Relaxed crystal structures

La6Pd13Zn4 (Im-3m), relaxed in r2SCAN:
{"group": "Im-3m", "cell": {"a": 9.714}, "sites": [["La", "12e", 0.3045, 0, 0], ["Pd", "2a", 0, 0, 0], ["Pd", "24h", 0, 0.3277, 0.3277], ["Zn", "8c", 0.25, 0.25, 0.25]]}

La3Pd4 (R-3), relaxed in r2SCAN:
{"group": "R-3", "cell": {"a": 13.984, "c": 5.827}, "sites": [["La", "18f", 0.0418, 0.2091, 0.2392], ["Pd", "3a", 0, 0, 0], ["Pd", "3b", 0, 0, 0.5], ["Pd", "18f", 0.053, 0.4445, 0.387]]}

Pd2Zn (Pnma), relaxed in r2SCAN:
{"group": "Pnma", "cell": {"a": 5.351, "b": 4.154, "c": 7.749}, "sites": [["Pd", "4c", 0.0403, 0.25, 0.2233], ["Pd", "4c", 0.172, 0.25, 0.5692], ["Zn", "4c", 0.1853, 0.25, 0.9004]]}

Pd2Zn (I4/mmm), relaxed in r2SCAN:
{"group": "I4/mmm", "cell": {"a": 2.897, "c": 10.209}, "sites": [["Zn", "2a", 0, 0, 0], ["Pd", "4e", 0, 0, 0.3447]]}

LaZn4 (Cmcm), relaxed in r2SCAN:
{"group": "Cmcm", "cell": {"a": 6.26, "b": 10.185, "c": 5.994}, "sites": [["La", "4c", 0, 0.2319, 0.25], ["Zn", "4c", 0, 0.6497, 0.25], ["Zn", "4c", 0, 0.8928, 0.25], ["Zn", "8e", 0.285, 0, 0]]}

La2Zn17 (R-3m), relaxed in r2SCAN:
{"group": "R-3m", "cell": {"a": 9.025, "c": 13.183}, "sites": [["La", "6c", 0, 0, 0.3369], ["Zn", "6c", 0, 0, 0.0978], ["Zn", "9d", 0.5, 0, 0.5], ["Zn", "18f", 0.2888, 0, 0], ["Zn", "18h", 0.1642, 0.8358, 0.4886]]}
